Relaxed structures: I4/m Ta4N5(100) on P6/mmm NbB2(0001)

2 cells of Ta4N5(100) on 7 of NbB2(0001), with [011] along [5-4-10]; the film is strained by +3.7% and −3.9% in the plane and +0.1% along its normal. The learned potential PET-MAD placed the film on the substrate, for up to three pairs of terminations. DFT then relaxed up to 6 Å on each side of the interface, with the rest of the substrate held and the rest of the film rigid, and the same atoms of each slab alone.

The interface (56 B, 40 N, 28 Nb and 32 Ta atoms), relaxed in r2SCAN+rVV10:
156
Lattice="-1.5491 8.0495 0 -6.1965 -5.3663 0 0 0 40.32" pbc="T T F"
B -6.197 -3.581 6.952
B -6.198 -1.793 6.953
B -3.1 -1.793 6.953
B -4.648 -0.898 6.952
B -1.55 -0.898 6.952
B -4.649 0.89 6.953
B -1.551 0.89 6.953
B -6.197 1.786 6.952
B -3.099 1.786 6.952
B -6.198 3.573 6.953
B -3.1 3.573 6.953
B -4.648 4.469 6.952
B -1.55 4.469 6.952
B -1.551 6.256 6.953
Nb -4.649 -2.687 8.585
Nb -6.198 -0.004 8.585
Nb -3.099 -0.003 8.585
Nb -4.649 2.68 8.585
Nb -1.55 2.68 8.585
Nb -3.099 5.363 8.585
Nb -1.55 8.046 8.585
B -6.197 -3.58 10.256
B -6.197 -1.79 10.256
B -3.099 -1.79 10.256
B -4.648 -0.896 10.256
B -1.549 -0.896 10.256
B -4.648 0.893 10.256
B -1.55 0.893 10.256
B -6.197 1.787 10.256
B -3.098 1.787 10.256
B -6.197 3.576 10.256
B -3.099 3.576 10.256
B -4.648 4.47 10.256
B -1.549 4.47 10.256
B -1.55 6.259 10.256
Nb -4.647 -2.683 11.915
Nb -6.197 0 11.915
Nb -3.098 0 11.915
Nb 0 0 11.915
Nb -4.647 2.683 11.915
Nb -1.549 2.683 11.915
Nb -3.098 5.366 11.915
B -6.197 -3.578 13.575
B -6.196 -1.789 13.575
B -3.098 -1.789 13.575
B -4.647 -0.894 13.575
B -1.549 -0.894 13.575
B -4.647 0.894 13.575
B -1.549 0.894 13.575
B -6.197 1.789 13.575
B -3.098 1.789 13.575
B -6.197 3.577 13.575
B -3.098 3.578 13.575
B -4.647 4.472 13.575
B -1.549 4.472 13.575
B -1.549 6.261 13.575
Nb -4.645 -2.683 15.209
Nb -6.193 0.004 15.218
Nb -3.099 -0.001 15.22
Nb -4.639 2.683 15.215
Nb -1.55 2.692 15.224
Nb -3.105 5.367 15.223
Nb -1.548 8.042 15.225
B -6.17 -3.576 16.877
B -6.174 -1.772 16.918
B -3.119 -1.794 16.915
B -4.652 -0.88 16.948
B -1.568 -0.901 16.92
B -4.651 0.892 16.922
B -1.569 0.884 16.903
B -6.193 1.79 16.922
B -3.085 1.775 16.904
B -6.189 3.569 16.895
B -3.095 3.576 16.913
B -4.641 4.472 16.915
B -1.548 4.487 16.911
B -1.575 6.248 16.915
Nb -0.041 0.021 18.443
Nb -1.476 2.687 18.422
Nb -4.607 -2.73 18.491
Nb -6.276 0.048 18.525
Nb -4.583 2.665 18.468
Nb -3.136 5.38 18.466
Nb -3.153 -0.061 18.561
N -0.533 1.454 20.217
N -7.049 1.454 20.473
N -4.422 2.775 20.543
Ta -2.543 2.033 20.696
Ta -6.332 3.439 20.669
N -3.128 0.087 20.801
Ta -5.093 0.797 21.106
Ta -3.798 -1.802 21.204
Ta -1.159 -0.474 21.188
Ta -1.385 4.853 21.182
N -3.376 5.54 21.687
N -5.726 -1.225 21.849
N -4.404 -3.627 22.431
Ta -6.47 -3.251 22.394
N -2.118 3.087 22.433
Ta -4.162 3.404 22.54
N -0.926 0.187 23.108
N -4.842 1.487 23.088
N -3.591 -1.252 23.726
N -1.271 5.456 23.717
Ta -5.449 -0.346 23.839
Ta -3.121 6.365 23.808
N -6.16 -2.393 24.409
N -3.814 4.382 24.449
Ta -4.254 -3.146 24.596
Ta -1.93 3.558 24.581
Ta -0.66 0.974 25.022
Ta -4.534 2.315 25.036
N -2.649 1.481 25.227
N -6.53 2.825 25.233
Ta -3.374 -0.596 25.837
Ta -7.247 0.745 25.837
N -1.334 -0.968 25.86
N -5.207 0.374 25.86
N -4.009 -2.443 26.525
N -1.686 4.265 26.525
N -0.488 1.455 27.185
Ta -2.324 2.414 27.208
N -4.361 2.797 27.185
Ta -6.197 3.755 27.208
N -3.06 0.302 27.817
N -6.933 1.644 27.817
Ta -1.164 -0.489 28.024
Ta -5.037 0.853 28.024
Ta -3.763 -1.734 28.491
Ta -1.439 4.974 28.491
N -5.731 -1.158 28.585
N -3.407 5.55 28.585
Ta -6.428 -3.168 29.222
Ta -4.104 3.54 29.222
N -4.429 -3.659 29.291
N -2.105 3.049 29.291
N -0.892 0.3 29.927
N -4.765 1.641 29.927
Ta -5.404 -0.221 30.6
Ta -3.081 6.487 30.6
N -3.588 -1.237 30.724
N -1.264 5.471 30.724
N -6.164 -2.416 31.286
N -3.84 4.292 31.286
Ta -0.665 0.938 31.767
Ta -4.538 2.279 31.767
Ta -4.226 -3.087 31.864
Ta -1.903 3.621 31.864
N -2.57 1.693 32.331
N -6.443 3.034 32.331
Ta -3.297 -0.393 32.564
Ta -7.17 0.948 32.564
N -1.284 -0.848 32.692
N -5.156 0.494 32.692
N -3.875 -2.072 33.369
N -1.551 4.636 33.369

The strained slab of I4/m Ta4N5(100) alone (40 N and 32 Ta atoms), relaxed in r2SCAN+rVV10:
72
Lattice="-1.5491 8.0495 0 -6.1965 -5.3663 0 0 0 26.88" pbc="T T F"
N -0.517 1.545 6.897
N -4.389 2.886 6.897
Ta -2.479 2.142 7.202
Ta -6.352 3.483 7.202
N -3.152 0.198 7.372
N -7.025 1.539 7.372
Ta -1.164 -0.325 7.911
Ta -5.037 1.016 7.911
N -5.769 -1.096 8.282
N -3.445 5.612 8.282
Ta -3.748 -1.522 8.365
Ta -1.424 5.186 8.365
N -4.465 -3.592 8.979
Ta -6.505 -3.221 8.998
N -2.141 3.116 8.979
Ta -4.181 3.486 8.998
N -0.943 0.313 9.787
N -4.816 1.655 9.787
N -3.641 -1.214 10.417
Ta -5.477 -0.251 10.388
N -1.318 5.494 10.418
Ta -3.153 6.457 10.388
N -6.186 -2.3 11.007
N -3.862 4.408 11.007
Ta -4.308 -3.142 11.213
Ta -1.985 3.566 11.213
Ta -0.676 1.083 11.716
Ta -4.549 2.425 11.717
N -2.691 1.528 11.829
N -6.563 2.869 11.829
N -1.372 -0.918 12.481
Ta -3.412 -0.546 12.458
N -5.245 0.424 12.481
Ta -7.285 0.795 12.458
N -4.047 -2.393 13.146
N -1.724 4.315 13.146
N -0.526 1.505 13.806
Ta -2.362 2.464 13.829
N -4.399 2.847 13.806
Ta -6.235 3.805 13.829
N -3.098 0.352 14.438
N -6.971 1.694 14.438
Ta -1.202 -0.439 14.645
Ta -5.075 0.903 14.645
Ta -3.801 -1.684 15.112
Ta -1.477 5.024 15.112
N -5.769 -1.108 15.206
N -3.445 5.6 15.206
Ta -6.466 -3.118 15.843
Ta -4.142 3.59 15.843
N -4.467 -3.609 15.913
N -2.143 3.099 15.913
N -0.93 0.35 16.548
N -4.803 1.691 16.548
Ta -5.442 -0.171 17.221
Ta -3.119 6.537 17.221
N -3.626 -1.187 17.345
N -1.302 5.521 17.345
N -6.202 -2.366 17.907
N -3.878 4.342 17.907
Ta -0.703 0.988 18.388
Ta -4.576 2.329 18.388
Ta -4.264 -3.037 18.485
Ta -1.941 3.671 18.485
N -2.608 1.743 18.952
N -6.481 3.084 18.952
Ta -3.335 -0.343 19.185
Ta -7.208 0.998 19.185
N -1.322 -0.798 19.313
N -5.194 0.544 19.313
N -3.913 -2.022 19.99
N -1.589 4.686 19.99

The interface (56 B, 40 N, 28 Nb and 32 Ta atoms), relaxed in r2SCAN+rVV10:
156
Lattice="-1.5491 8.0495 0 -6.1965 -5.3663 0 0 0 40.32" pbc="T T F"
B -6.197 -3.581 7.16
B -6.198 -1.793 7.16
B -3.1 -1.793 7.16
B -4.648 -0.898 7.16
B -1.55 -0.898 7.16
B -4.649 0.89 7.16
B -1.551 0.89 7.16
B -6.197 1.786 7.16
B -3.099 1.786 7.16
B -6.198 3.573 7.16
B -3.1 3.573 7.16
B -4.648 4.469 7.16
B -1.55 4.469 7.16
B -1.551 6.256 7.16
Nb -4.649 -2.687 8.792
Nb -6.198 -0.004 8.792
Nb -3.099 -0.003 8.792
Nb -4.649 2.68 8.792
Nb -1.55 2.68 8.792
Nb -3.099 5.363 8.792
Nb -1.55 8.046 8.792
B -6.197 -3.58 10.464
B -6.197 -1.79 10.464
B -3.099 -1.79 10.464
B -4.648 -0.896 10.464
B -1.549 -0.896 10.464
B -4.648 0.893 10.464
B -1.55 0.893 10.464
B -6.197 1.787 10.464
B -3.098 1.787 10.464
B -6.197 3.576 10.464
B -3.099 3.576 10.464
B -4.648 4.47 10.464
B -1.549 4.47 10.464
B -1.55 6.259 10.464
Nb -4.647 -2.683 12.122
Nb -6.197 0 12.122
Nb -3.098 0 12.122
Nb 0 0 12.122
Nb -4.647 2.683 12.122
Nb -1.549 2.683 12.122
Nb -3.098 5.366 12.122
B -6.197 -3.578 13.782
B -6.196 -1.789 13.782
B -3.098 -1.789 13.782
B -4.647 -0.894 13.782
B -1.549 -0.894 13.782
B -4.647 0.894 13.782
B -1.549 0.894 13.782
B -6.197 1.789 13.782
B -3.098 1.789 13.782
B -6.197 3.577 13.782
B -3.098 3.578 13.782
B -4.647 4.472 13.782
B -1.549 4.472 13.782
B -1.549 6.261 13.782
Nb -4.646 -2.677 15.428
Nb -6.192 0 15.428
Nb -3.105 -0.005 15.416
Nb -0.005 -0.001 15.421
Nb -4.656 2.69 15.426
Nb -1.537 2.69 15.437
Nb -3.098 5.348 15.453
B -3.091 1.803 17.044
B -6.189 -3.539 17.14
B -4.627 -0.904 17.12
B -1.55 -0.931 17.067
B -4.65 0.91 17.092
B -1.536 0.914 17.069
B -6.199 1.807 17.119
B -6.212 3.6 17.085
B -1.545 6.242 17.11
B -6.166 -1.79 17.158
B -3.117 -1.835 17.155
B -3.108 3.574 17.156
B -4.663 4.464 17.207
B -1.546 4.459 17.167
Nb -3.038 0.046 18.57
Nb -0.008 0.002 18.601
Nb -6.145 -0.019 18.672
Nb -4.667 2.658 18.688
Nb -1.603 2.652 18.701
Nb -3.077 5.419 18.745
Nb -4.704 -2.765 18.97
N -3.213 1.699 20.007
N -6.367 3.201 20.053
N -1.894 -0.801 20.444
N -5.833 0.421 20.826
Ta -3.934 -0.254 21.001
Ta -1.511 6.499 20.96
Ta -6.559 -1.589 21.121
N -4.548 -2.174 21.218
N -2.28 4.648 21.203
Ta -4.122 5.384 21.616
Ta -2.853 2.672 21.683
Ta -5.159 -4.043 21.811
N -0.963 1.912 22.195
N -4.758 3.373 22.248
Ta -1.678 -0.134 22.75
N -3.531 0.836 22.781
N -7.367 2.125 22.793
Ta -5.583 1.09 22.937
N -6.219 -0.766 23.393
N -3.885 6.001 23.531
N -5.017 -3.505 24.1
N -2.659 3.199 24.11
Ta -0.623 2.888 24.174
Ta -4.515 4.097 24.23
N -1.373 0.71 24.765
N -5.219 2.131 24.824
Ta -3.344 1.273 24.93
Ta -7.223 2.614 24.936
Ta -2.06 -1.275 25.386
Ta -5.936 0.059 25.396
N -4.045 -0.751 25.616
N -1.721 5.957 25.616
Ta -4.786 -2.868 26.228
Ta -2.462 3.84 26.228
N -6.618 -1.898 26.251
N -4.295 4.809 26.251
N -3.097 1.993 26.917
N -6.97 3.334 26.917
N -1.9 -0.817 27.576
Ta -3.736 0.142 27.599
N -5.773 0.525 27.576
Ta -1.412 6.85 27.599
N -4.465 -1.959 28.196
N -2.142 4.749 28.196
Ta -6.453 -1.439 28.406
Ta -4.129 5.269 28.406
Ta -5.158 -3.96 28.81
Ta -2.834 2.748 28.81
N -0.953 1.919 29.084
N -4.826 3.26 29.084
N -3.502 0.817 29.633
N -7.375 2.159 29.633
Ta -1.676 -0.169 29.668
Ta -5.549 1.172 29.668
N -6.207 -0.704 30.313
N -3.883 6.004 30.313
Ta -0.634 2.829 31.062
Ta -4.507 4.17 31.062
N -4.994 -3.5 31.152
N -2.671 3.208 31.152
Ta -3.383 1.153 31.634
Ta -7.256 2.494 31.634
N -1.371 0.698 31.82
N -5.244 2.04 31.82
Ta -2.081 -1.354 32.174
Ta -5.954 -0.012 32.174
N -3.975 -0.562 32.67
N -1.652 6.145 32.67
Ta -4.638 -2.456 32.907
Ta -2.314 4.252 32.907
N -6.598 -1.865 33.17
N -4.274 4.843 33.17

The strained slab of I4/m Ta4N5(100) alone (40 N and 32 Ta atoms), relaxed in r2SCAN+rVV10:
72
Lattice="-1.5491 8.0495 0 -6.1965 -5.3663 0 0 0 26.88" pbc="T T F"
N -3.178 1.775 7.012
N -7.051 3.116 7.012
N -1.922 -0.86 7.547
N -5.795 0.481 7.547
Ta -3.766 0.078 7.69
Ta -1.442 6.786 7.69
N -4.495 -2.028 8.005
N -2.172 4.68 8.005
Ta -5.16 -3.944 8.544
Ta -6.406 -1.282 8.476
Ta -2.836 2.763 8.544
Ta -4.082 5.426 8.476
N -0.923 2.025 9.055
N -4.796 3.366 9.055
N -3.523 0.779 9.584
N -7.396 2.12 9.584
Ta -1.66 -0.105 9.687
Ta -5.533 1.236 9.687
N -6.209 -0.717 10.33
N -3.886 5.991 10.33
N -5.003 -3.491 10.937
N -2.679 3.217 10.937
Ta -0.689 2.703 11.087
Ta -4.562 4.044 11.087
N -1.351 0.788 11.719
Ta -3.345 1.293 11.745
N -5.223 2.13 11.719
Ta -7.217 2.634 11.745
Ta -2.049 -1.233 12.201
Ta -5.922 0.108 12.201
N -4.04 -0.723 12.442
N -1.716 5.985 12.442
Ta -4.781 -2.841 13.054
N -6.614 -1.871 13.077
Ta -2.458 3.867 13.054
N -4.29 4.837 13.077
N -5.416 -4.688 13.742
N -3.093 2.02 13.742
N -1.895 -0.789 14.402
Ta -3.731 0.169 14.425
N -5.768 0.552 14.402
Ta -1.408 6.877 14.425
N -4.461 -1.932 15.022
N -2.137 4.776 15.022
Ta -6.448 -1.411 15.231
Ta -4.124 5.296 15.231
Ta -5.153 -3.933 15.636
Ta -2.83 2.775 15.636
N -0.948 1.946 15.909
N -4.821 3.288 15.909
Ta -1.671 -0.142 16.494
N -3.498 0.844 16.458
Ta -5.544 1.2 16.494
N -7.37 2.186 16.458
N -2.329 -2.018 17.139
N -6.202 -0.676 17.139
Ta -0.629 2.856 17.888
Ta -4.502 4.198 17.888
N -4.99 -3.472 17.978
N -2.666 3.236 17.978
Ta -3.378 1.18 18.459
Ta -7.251 2.522 18.459
N -1.367 0.726 18.646
N -5.239 2.067 18.646
Ta -2.077 -1.326 18.999
Ta -5.949 0.015 18.999
N -3.971 -0.535 19.496
N -1.647 6.173 19.496
Ta -4.633 -2.429 19.733
Ta -2.309 4.279 19.733
N -6.593 -1.838 19.995
N -4.269 4.87 19.995

The interface (56 B, 40 N, 28 Nb and 32 Ta atoms), relaxed in r2SCAN+rVV10:
156
Lattice="-1.5491 8.0495 0 -6.1965 -5.3663 0 0 0 40.32" pbc="T T F"
Nb -4.645 -2.683 7.067
Nb -6.194 0.001 7.067
Nb -3.096 0.001 7.067
Nb -7.743 2.684 7.067
Nb -4.645 2.684 7.067
Nb -1.547 2.684 7.067
Nb -3.096 5.367 7.067
B -6.196 -3.578 8.561
B -6.196 -1.788 8.56
B -3.098 -1.788 8.56
B -4.647 -0.895 8.561
B -1.549 -0.895 8.561
B -4.647 0.895 8.56
B -1.549 0.895 8.56
B -6.196 1.788 8.561
B -3.098 1.788 8.561
B -6.196 3.578 8.56
B -3.098 3.578 8.56
B -4.647 4.471 8.561
B -1.549 4.471 8.561
B -1.549 6.261 8.56
Nb -6.195 -5.366 10.287
Nb -4.646 -2.683 10.287
Nb -6.195 0 10.287
Nb -3.097 0 10.287
Nb -4.646 2.683 10.287
Nb -1.548 2.683 10.287
Nb -3.097 5.367 10.287
B -6.197 -3.578 11.925
B -6.196 -1.789 11.925
B -3.098 -1.789 11.925
B -4.647 -0.894 11.925
B -1.549 -0.894 11.925
B -4.647 0.894 11.925
B -1.549 0.894 11.925
B -6.197 1.789 11.925
B -3.098 1.789 11.925
B -6.197 3.577 11.925
B -3.098 3.578 11.925
B -4.647 4.472 11.925
B -1.549 4.472 11.925
B -1.549 6.261 11.925
Nb -4.647 -2.683 13.584
Nb -6.197 0 13.584
Nb -3.098 0 13.584
Nb 0 0 13.584
Nb -4.647 2.683 13.584
Nb -1.549 2.683 13.584
Nb -3.098 5.366 13.584
B -6.196 -1.79 15.241
B -3.097 -1.787 15.243
B -1.543 -0.897 15.248
B -4.653 0.907 15.242
B -4.641 4.469 15.235
B -1.54 4.46 15.243
B -6.197 -3.583 15.262
B -4.651 -0.892 15.253
B -1.553 0.887 15.264
B -6.197 1.797 15.255
B -3.106 1.788 15.263
B -6.198 3.579 15.266
B -3.096 3.571 15.251
B -1.533 6.259 15.262
Nb -4.634 -2.685 16.849
Nb -6.184 -0.008 16.859
Nb -3.118 0.014 16.882
Nb -0.005 -0.002 16.949
Nb -4.667 2.674 16.911
Nb -1.534 2.685 16.884
Nb -3.089 5.361 16.857
B -3.03 -1.831 18.422
B -6.168 -1.812 18.494
B -1.611 -0.879 18.459
B -4.629 0.932 18.544
B -1.531 4.422 18.529
B -4.647 4.462 18.484
B -6.186 1.815 18.604
B -6.243 3.582 18.641
B -6.254 -3.616 18.694
B -3.083 1.778 18.665
B -3.056 3.594 18.679
B -1.572 6.287 18.724
B -4.513 -0.864 18.783
B -1.601 0.853 18.767
Ta -4.614 2.741 20.1
Ta -6.199 -0.054 20.155
N -1.932 6.204 20.286
Ta -4.927 -2.925 20.426
N -4.296 -0.871 20.421
Ta -2.362 -1.518 20.639
N -6.808 -2.018 21.043
Ta -1.386 1.515 21.048
N -4.518 4.689 21.094
Ta -2.437 4.259 21.181
N -5.71 -4.407 21.694
N -3.207 2.262 21.708
N -5.861 0.968 22.199
N -1.981 -0.225 22.261
Ta -1.607 6.832 22.315
Ta -4.071 0.083 22.429
N -4.621 -1.775 22.947
N -2.295 4.917 23.089
Ta -5.236 -3.519 23.556
Ta -3.065 2.986 23.736
N -5.066 3.492 23.724
N -1.105 2.117 23.752
N -7.578 2.328 24.309
N -3.686 1.065 24.36
Ta -1.783 0.221 24.497
Ta -5.694 1.565 24.477
Ta -4.388 -0.989 24.929
Ta -2.075 5.692 24.913
N -2.511 -1.838 25.165
N -6.388 -0.5 25.178
N -5.075 -2.953 25.783
Ta -0.919 2.785 25.76
N -2.751 3.755 25.783
Ta -4.792 4.126 25.76
N -1.554 0.938 26.448
N -5.427 2.279 26.448
Ta -2.192 -0.913 27.131
N -4.229 -0.53 27.108
Ta -6.065 0.429 27.131
N -1.906 6.178 27.108
N -6.801 -1.683 27.74
N -4.477 5.025 27.74
Ta -4.905 -2.474 27.947
Ta -2.581 4.234 27.947
Ta -1.307 1.647 28.414
Ta -5.18 2.988 28.414
N -5.599 -4.484 28.508
N -3.275 2.224 28.508
Ta -3.973 0.213 29.145
Ta -1.649 6.921 29.145
N -1.974 -0.278 29.215
N -5.846 1.064 29.215
N -4.633 -1.685 29.85
N -2.31 5.022 29.85
Ta -5.273 -3.547 30.523
Ta -2.949 3.161 30.523
N -1.132 2.144 30.647
N -5.005 3.486 30.647
N -3.708 0.965 31.209
N -7.581 2.307 31.209
Ta -4.406 -1.048 31.69
Ta -2.082 5.66 31.69
Ta -1.771 0.294 31.787
Ta -5.644 1.636 31.787
N -2.438 -1.634 32.254
N -6.311 -0.293 32.254
Ta -0.842 2.988 32.487
Ta -4.715 4.329 32.487
N -5.025 -2.833 32.615
N -2.701 3.875 32.615
N -1.419 1.309 33.292
N -5.292 2.65 33.292
